Relaxed structures from a DFT study of an O vacancy near the interface of Al2O3 on GaN(0001)

They can include metastable forms and reference structures, such as a clean host or a free molecule. Learned potentials proposed many of the starting structures, and made any amorphous part.

A periodic cell (Al104Ga150H8N150O157, charge +2), relaxed in HSE06:
569
Lattice="11.037 11.47 0 -11.92 11.47 0 -0.3313 -0.3754 23.6772" pbc="T T T"
N 0.784 10.092 0.028
N -8.468 12.391 0.009
N 2.525 4.025 0.067
N -0.523 4.792 0.135
N -3.613 5.502 0.054
N 6.999 8.528 0.058
N -3.148 13.908 0.124
N 8.305 13.936 0.128
N 2.105 15.47 0.083
N -0.912 16.257 0.077
N 0.346 1.717 0.213
N 4.736 6.285 0.163
N -4.527 8.558 0.157
N -7.577 9.391 0.184
N 3.895 9.374 0.197
N 6.108 11.637 0.212
N -5.371 11.653 0.249
N -0.095 13.156 0.189
N 4.309 17.742 0.172
N 1.264 18.557 0.236
N 0.407 21.656 0.182
N 1.679 7.074 0.258
N -1.442 7.832 0.301
N -2.328 10.879 0.288
N 9.175 10.921 0.263
Ga -2.288 17.514 0.62
Ga 4.309 4.479 0.746
Ga 2.527 10.642 0.75
Ga -6.735 12.973 0.713
Ga 4.716 12.954 0.674
Ga -9.753 13.696 0.725
Ga 1.725 13.662 0.709
Ga -4.534 15.2 0.654
Ga 6.916 15.217 0.693
Ga -5.354 18.187 0.689
Ga -1.003 3.03 0.794
Ga 1.223 5.257 0.81
Ga -1.902 6.008 0.818
Ga -4.921 6.751 0.782
Ga 3.466 7.584 0.836
Ga 0.333 8.365 0.837
Ga -5.805 9.831 0.842
Ga 5.66 9.839 0.816
Ga -8.86 10.676 0.84
Ga -0.516 11.338 0.798
Ga -1.409 14.492 0.772
Ga 3.883 15.944 0.76
Ga 0.815 16.722 0.793
Ga 3.064 19.06 0.828
Ga -0.056 19.862 0.833
Ga -3.171 20.558 0.76
Ga -2.8 9.076 0.899
Ga 10.956 11.4 0.868
Ga -3.603 12.189 0.876
Ga 7.856 12.212 0.853
N -4.504 15.218 2.636
N -2.292 17.52 2.613
N 2.121 2.215 2.687
N -0.974 2.982 2.736
N 4.316 4.499 2.7
N 1.232 5.272 2.747
N -4.946 6.793 2.738
N 8.746 9.085 2.699
N 5.664 9.85 2.733
N 2.542 10.629 2.707
N -0.524 11.383 2.738
N -6.719 12.928 2.682
N 4.747 12.912 2.657
N 1.676 13.677 2.672
N -1.406 14.459 2.712
N 6.956 15.203 2.682
N 3.871 15.966 2.716
N 0.8 16.748 2.728
N -5.371 18.257 2.651
N -0.085 19.814 2.741
N -1.865 6.021 2.763
N 3.442 7.569 2.758
N 0.354 8.339 2.769
N -2.756 9.097 2.817
N -5.825 9.864 2.772
N -8.911 10.643 2.766
N 10.953 11.396 2.778
N -3.625 12.17 2.791
N 7.85 12.163 2.77
N 3.004 19.049 2.758
Ga 4.781 6.283 3.336
Ga 2.994 12.411 3.347
Ga -6.262 14.707 3.33
Ga 5.201 14.687 3.338
Ga -0.977 16.249 3.344
Ga -4.047 16.991 3.304
Ga 0.36 1.722 3.387
Ga 2.557 3.994 3.37
Ga -0.533 4.761 3.399
Ga -3.637 5.504 3.371
Ga 1.673 7.054 3.4
Ga -1.418 7.809 3.4
Ga -4.519 8.572 3.421
Ga 6.984 8.563 3.351
Ga -7.591 9.361 3.408
Ga 3.874 9.364 3.367
Ga 0.795 10.119 3.407
Ga -2.293 10.887 3.412
Ga 9.174 10.875 3.384
Ga -5.402 11.661 3.388
Ga 6.07 11.658 3.363
Ga -8.473 12.435 3.38
Ga -0.082 13.175 3.361
Ga -3.18 13.966 3.366
Ga 8.287 13.958 3.378
Ga 2.112 15.451 3.362
Ga 4.326 17.747 3.367
Ga 1.241 18.522 3.391
Ga -1.86 19.277 3.353
Ga 0.363 21.597 3.412
N 0.352 1.7 5.332
N 2.548 3.992 5.322
N -0.532 4.754 5.345
N -3.631 5.517 5.318
N 4.774 6.296 5.287
N 1.669 7.048 5.341
N -1.414 7.811 5.346
N 6.98 8.587 5.296
N -7.605 9.357 5.346
N 3.874 9.361 5.311
N 0.786 10.11 5.346
N 9.183 10.872 5.326
N -5.399 11.655 5.329
N 6.078 11.65 5.305
N -8.488 12.417 5.325
N 2.984 12.408 5.3
N -0.093 13.167 5.314
N -3.177 13.947 5.318
N 8.299 13.939 5.326
N -6.265 14.703 5.284
N 5.201 14.692 5.293
N 2.097 15.456 5.315
N -0.98 16.232 5.303
N -4.056 16.995 5.261
N 4.316 17.76 5.316
N 1.223 18.519 5.332
N -1.856 19.28 5.301
N 0.347 21.576 5.345
N -4.513 8.59 5.359
N -2.292 10.885 5.354
Ga 4.326 4.509 5.921
Ga 6.545 6.799 5.925
Ga 3.441 7.57 5.942
Ga 5.645 9.864 5.942
Ga 4.746 12.916 5.95
Ga -4.504 15.222 5.94
Ga 3.873 15.968 5.93
Ga -0.09 -0.085 5.986
Ga 2.109 2.211 5.987
Ga -0.972 2.969 5.983
Ga 1.228 5.267 5.991
Ga -1.868 6.027 5.971
Ga -4.95 6.795 5.96
Ga -8.046 7.565 5.962
Ga 0.348 8.325 5.992
Ga -2.732 9.094 5.983
Ga 8.748 9.088 5.962
Ga -5.838 9.874 5.982
Ga -8.93 10.632 5.985
Ga 2.549 10.631 5.973
Ga -0.526 11.39 5.998
Ga 7.849 12.149 5.955
Ga -3.629 12.157 5.971
Ga -6.722 12.928 5.96
Ga 1.664 13.672 5.974
Ga -1.407 14.444 5.966
Ga 6.963 15.207 5.955
Ga 0.78 16.733 5.976
Ga -2.305 17.5 5.951
Ga -0.099 19.792 5.981
N 2.097 2.203 7.941
N -0.966 2.956 7.937
N -4.071 3.737 7.901
N 4.319 4.517 7.864
N -1.875 6.021 7.916
N -4.945 6.811 7.902
N 6.548 6.816 7.87
N -8.058 7.568 7.906
N 3.43 7.576 7.89
N 0.348 8.313 7.941
N -2.719 9.091 7.929
N -5.85 9.886 7.926
N 5.638 9.876 7.888
N -8.947 10.626 7.929
N 2.534 10.629 7.919
N -11.999 11.371 7.937
N -3.634 12.142 7.924
N 7.855 12.138 7.904
N -6.741 12.925 7.903
N 4.732 12.917 7.894
N 1.653 13.667 7.933
N -1.401 14.425 7.928
N -4.507 15.218 7.891
N 3.867 15.976 7.871
N 0.77 16.729 7.947
N -2.314 17.493 7.901
N -0.101 19.781 7.932
N -3.155 20.557 7.909
N 1.217 5.263 7.956
N -0.518 11.375 7.951
Ga -2.746 2.453 8.537
Ga 2.574 3.987 8.534
Ga -6.717 6.292 8.495
Ga 4.776 6.308 8.477
Ga -4.505 8.613 8.523
Ga 6.98 8.615 8.51
Ga -7.62 9.356 8.55
Ga 3.867 9.367 8.531
Ga 6.074 11.668 8.542
Ga -3.183 13.929 8.531
Ga -6.284 14.708 8.505
Ga 5.188 14.7 8.508
Ga 2.124 15.445 8.54
Ga 0.34 1.669 8.613
Ga -0.575 4.75 8.575
Ga -3.639 5.523 8.557
Ga 1.682 7.058 8.572
Ga -1.414 7.788 8.582
Ga -10.694 10.083 8.608
Ga 0.792 10.084 8.613
Ga -2.287 10.879 8.581
Ga 9.192 10.877 8.572
Ga -5.415 11.677 8.581
Ga -8.495 12.4 8.58
Ga 2.979 12.4 8.585
Ga -0.093 13.139 8.628
Ga -1.019 16.22 8.571
Ga -4.078 17.004 8.552
Ga 1.228 18.523 8.572
Ga -1.858 19.258 8.582
N -6.709 6.307 10.418
N 4.787 6.331 10.399
N 6.99 8.666 10.443
N -6.296 14.721 10.436
N 5.181 14.72 10.436
N -2.744 2.458 10.473
N 2.604 3.982 10.492
N -0.604 4.745 10.547
N -3.669 5.525 10.517
N -1.413 7.75 10.531
N -4.501 8.659 10.454
N -7.636 9.358 10.491
N 3.855 9.384 10.473
N -2.271 10.881 10.527
N 9.216 10.883 10.52
N -5.457 11.723 10.543
N 6.055 11.716 10.485
N -8.526 12.388 10.534
N 2.953 12.395 10.542
N -3.185 13.929 10.467
N 2.147 15.44 10.501
N -1.052 16.214 10.548
N -4.112 17.005 10.518
N -1.858 19.222 10.54
N 0.33 1.635 10.6
N 1.704 7.028 10.558
N -10.685 10.018 10.574
N 0.803 10.016 10.576
N -0.1 13.1 10.63
N 1.242 18.496 10.556
Ga 1.222 5.215 10.997
Ga -4.533 15.189 11.042
Ga 0.775 16.683 10.995
Ga 2.108 2.212 11.148
Ga -1.01 2.932 11.133
Ga -4.096 3.714 11.058
Ga 4.378 4.571 11.056
Ga -4.975 6.856 11.059
Ga 6.511 6.877 11.08
Ga -8.001 7.567 11.095
Ga 3.496 7.597 11.077
Ga -2.714 9.099 11.086
Ga 8.77 9.111 11.097
Ga -5.859 9.909 11.073
Ga 5.634 9.928 11.052
Ga -1.45 14.396 11.13
Ga 3.922 16.016 11.078
Ga 0.335 8.231 11.241
Ga -8.948 10.604 11.201
Ga 2.536 10.613 11.214
Ga -3.642 12.146 11.166
Ga 7.84 12.144 11.163
Ga -6.81 13.009 11.196
Ga 4.713 12.976 11.155
Ga 1.677 13.681 11.212
Ga -0.111 19.708 11.248
Ga -1.948 6.018 11.264
Ga -11.993 11.276 11.286
Ga -0.516 11.258 11.295
Ga -2.392 17.489 11.273
H -3.576 12.134 12.705
H 7.893 12.116 12.705
O 1.087 5 12.827
O -4.925 7.336 12.832
O 6.6 7.411 12.844
O 0.664 16.508 12.833
O -7.647 7.438 12.907
O 3.914 7.542 12.877
O -2.436 8.927 12.912
O -6.179 9.923 12.889
O 5.347 10.032 12.87
O 4.402 13.314 12.948
O -4.62 14.819 12.867
O 6.862 14.825 12.883
O 4.268 16.189 12.939
O -7.106 16.303 12.889
O -2.836 20.449 12.935
O 1.828 2.403 12.979
O -7.262 13.525 12.974
O -1.078 2.993 13.078
O -2.458 6.113 13.124
O 0.201 7.818 13.138
O -0.259 10.66 13.086
O -8.926 10.824 13.089
O 2.55 10.83 13.11
O 1.398 13.943 13.06
O -1.531 14.476 13.068
O -2.879 17.611 13.142
O -0.684 22.203 13.095
O -0.219 19.346 13.177
Al -3.37 7.64 13.655
Al 5.138 14.728 13.747
Al -6.309 14.837 13.742
Al -3.758 19.149 13.678
Al 0.552 3.532 13.753
Al -6.216 8.304 13.804
Al 5.312 8.427 13.802
Al 0.057 15.062 13.776
Al -2.75 2.9 13.874
Al 4.058 6.101 13.893
Al 0.836 6.359 13.917
Al 4.18 10.947 13.925
Al -3.198 14.348 13.865
Al 0.381 17.854 13.921
Al -7.339 10.798 13.952
Al 3.528 17.479 13.955
Al -0.932 9.157 14.051
Al -1.347 20.714 14.062
Al 1.112 11.057 14.317
Al -10.348 11.186 14.301
Al -8.945 13.856 14.36
Al 2.332 13.849 14.586
O 2.446 6.201 14.705
O -3.281 12.784 14.741
O -0.287 5.269 14.85
O -4.564 8.581 14.845
O 8.204 12.812 14.771
O -0.729 16.716 14.823
O 1.923 17.665 14.833
Al -2.136 5.726 14.894
O 6.987 8.617 14.875
Al -2.591 17.2 14.93
O -7.282 9.345 14.985
O 4.295 9.464 14.973
O -6.408 11.9 14.962
O 3.628 15.029 15.024
O -7.777 15.133 14.964
O -6.424 6.805 15.069
O 5.06 6.891 15.09
O -1.891 7.609 15.091
O 5.082 11.955 15.053
O -2.315 19.093 15.141
O 0.423 0.82 15.179
O -2.531 4.025 15.17
O 0.673 9.535 15.225
O -2.08 10.196 15.18
O 9.48 10.276 15.25
O -8.871 12.228 15.188
O -0.049 12.194 15.158
O -5.286 14.426 15.224
O 6.172 14.447 15.248
O -2.964 15.471 15.159
O 1.452 3.141 15.27
Al -1.808 11.908 15.341
O 2.579 12.207 15.266
O 0.271 21.152 15.262
Al 9.717 12.018 15.381
O 0.833 14.589 15.381
Al -4.925 12.617 15.555
Al 6.578 12.648 15.608
O -3.954 5.949 15.687
O -4.422 17.396 15.675
Al -3.564 9.612 15.901
Al 8.007 9.62 15.948
Al -5.026 7.298 16.134
Al 6.498 7.322 16.129
Al -4.034 4.231 16.277
Al -4.466 15.667 16.278
Al 2.494 6.538 16.433
O -4.253 11.069 16.516
O 7.271 11.07 16.55
Al -7.451 12.291 16.46
Al 4.054 12.306 16.527
Al 0.688 2.082 16.581
Al -0.105 5.212 16.638
Al 0.13 13.329 16.628
Al -0.644 16.386 16.602
Al 1.894 17.893 16.593
Al -7.489 9.101 16.666
Al 4.124 9.181 16.658
Al 3.905 15.404 16.745
Al -7.597 15.453 16.688
O -1.113 1.581 16.803
O 0.774 6.728 16.763
O 2.676 8.227 16.825
O -9.004 8.178 16.897
Al 0.932 8.868 16.853
O -1.638 12.753 16.859
O -2.214 17.195 16.893
Al 0.51 20.624 16.901
O -1.722 5.86 16.992
Al -1.94 7.626 16.985
O -3.583 8.275 17.083
O 7.964 8.286 17.137
Al -2.355 18.979 17.092
O -5.815 12.847 17.173
O 5.729 12.889 17.244
O -8.093 13.854 17.244
O 0.279 17.715 17.16
O 3.384 13.816 17.337
O 3.191 5.23 17.388
O -6.234 8.023 17.373
O 5.373 8.07 17.399
O -0.778 8.875 17.429
O -7.6 10.714 17.446
O -6.018 15.985 17.373
O 5.475 15.989 17.382
O 2.818 16.669 17.449
O 0.183 3.703 17.469
O 4.026 10.751 17.495
O -0.575 14.866 17.481
O -1.14 20.262 17.47
O -2.984 3.849 17.767
O -3.455 15.206 17.773
Al -1.995 2.457 18.003
Al -4.791 11.796 18.035
Al -2.346 13.858 18.007
Al 6.707 11.769 18.07
O 0.989 12.816 18.14
O -10.377 12.933 18.102
O 1.52 9.774 18.439
O -10.06 9.843 18.583
Al -2.424 5.381 18.705
O 8.07 12.6 18.732
Al -2.868 16.674 18.709
O -3.476 12.621 18.765
Al -8.623 13.811 18.914
Al 2.948 13.786 19.048
O -2.329 18.421 18.957
O -1.833 7.237 19.052
Al -6.479 7.676 19.096
Al 5.073 7.67 19.096
Al -1.255 9.241 19.114
Al -1.471 20.927 19.081
O 5.984 10.657 19.245
O -5.613 10.782 19.231
Al 1.058 11.375 19.174
Al -10.335 11.559 19.22
Al -6.069 16.081 19.181
Al 5.462 16.121 19.2
Al 0.32 3.524 19.331
Al 2.891 5.355 19.347
O -2.842 10.09 19.347
Al -7.421 10.65 19.341
O -0.658 10.94 19.349
O -12.053 11.152 19.324
Al -0.094 14.758 19.348
O 1.715 15.105 19.322
O -0.937 2.277 19.435
O 2.163 3.69 19.387
O -0.776 4.989 19.434
O 4.628 6.003 19.401
O 1.625 6.65 19.41
O 3.75 8.801 19.449
O 8.813 10.069 19.367
Al 4.126 10.625 19.366
O -1.192 16.247 19.418
Al 2.492 16.756 19.387
O -7.814 8.82 19.49
O -1.384 13.558 19.508
O 4.199 17.471 19.465
O 1.269 18.109 19.526
Al 1.916 8.444 19.638
Al -2.098 11.889 19.646
O 2.975 12.042 19.598
O -8.517 12.1 19.575
Al -0.631 17.955 19.593
O -3.942 5.208 19.722
Al 9.455 12.062 19.692
O -7.091 14.687 19.679
O 4.412 14.747 19.703
Al 1.401 19.899 19.723
Al -0.238 6.68 19.847
Al 7.25 9.562 19.782
O -4.401 16.543 19.807
Al -4.408 9.674 19.865
O -5.049 8.096 19.959
O 6.545 7.988 20.064
O 0.082 8.486 20.099
O -0.531 19.755 20.086
O 1.149 11.164 21.116
O -10.324 11.46 21.198
O 0.512 3.63 21.292
O 2.969 5.202 21.294
O 3.999 10.613 21.336
O -7.513 10.675 21.334
O 0.153 14.957 21.293
O 2.605 16.57 21.314
O -2.653 12.032 21.395
O 8.903 12.171 21.402
O 6.297 13.543 21.365
O -5.004 14.125 21.43
O -1.031 17.68 21.433
O 1.99 8.636 21.465
O -9.571 8.852 21.494
O 2.994 13.736 21.526
O -6.26 16.284 21.536
O -2.525 3.871 21.597
O -0.725 6.308 21.576
O 7.393 9.715 21.573
O -4.289 9.761 21.637
O -8.493 13.814 21.587
Al 4.823 14.419 21.586
Al -6.755 14.5 21.584
O -2.78 15.195 21.558
Al -4.452 15.958 21.579
O 5.368 16.249 21.564
Al -3.883 5.145 21.667
O -3.494 6.934 21.739
O 4.724 7.694 21.734
Al 0.434 9.59 21.747
Al 2.722 11.916 21.653
Al -8.694 12.021 21.732
Al 2.201 3.684 21.845
O -6.719 7.659 21.756
O -1.486 9.241 21.751
O -1.614 21.062 21.761
Al -0.88 4.518 21.932
Al -4.892 8.071 21.901
Al 6.411 8.271 21.902
Al -3.418 13.556 21.935
Al 7.899 13.639 21.929
Al 1.821 15.071 21.877
Al -1.209 15.927 21.861
Al -1.538 19.262 21.896
Al 4.392 5.942 21.989
Al -7.856 9.049 22.002
Al 3.567 9.039 22.029
Al -10.872 10.007 22.019
Al 4.026 17.361 21.984
Al 8.838 10.562 22.13
Al -1.879 7.514 22.157
Al -2.749 10.43 22.154
H -0.426 12.765 22.847
H -0.013 1.335 22.872
H 1.344 6.725 22.917
H -5.671 11.206 22.91
H 5.796 11.274 22.87
H 0.96 18.17 22.895
N -4.353 16.596 23.531
N 2.654 11.981 23.639
N -6.644 14.343 23.651
N 4.826 14.335 23.659
N -2.133 18.993 23.661
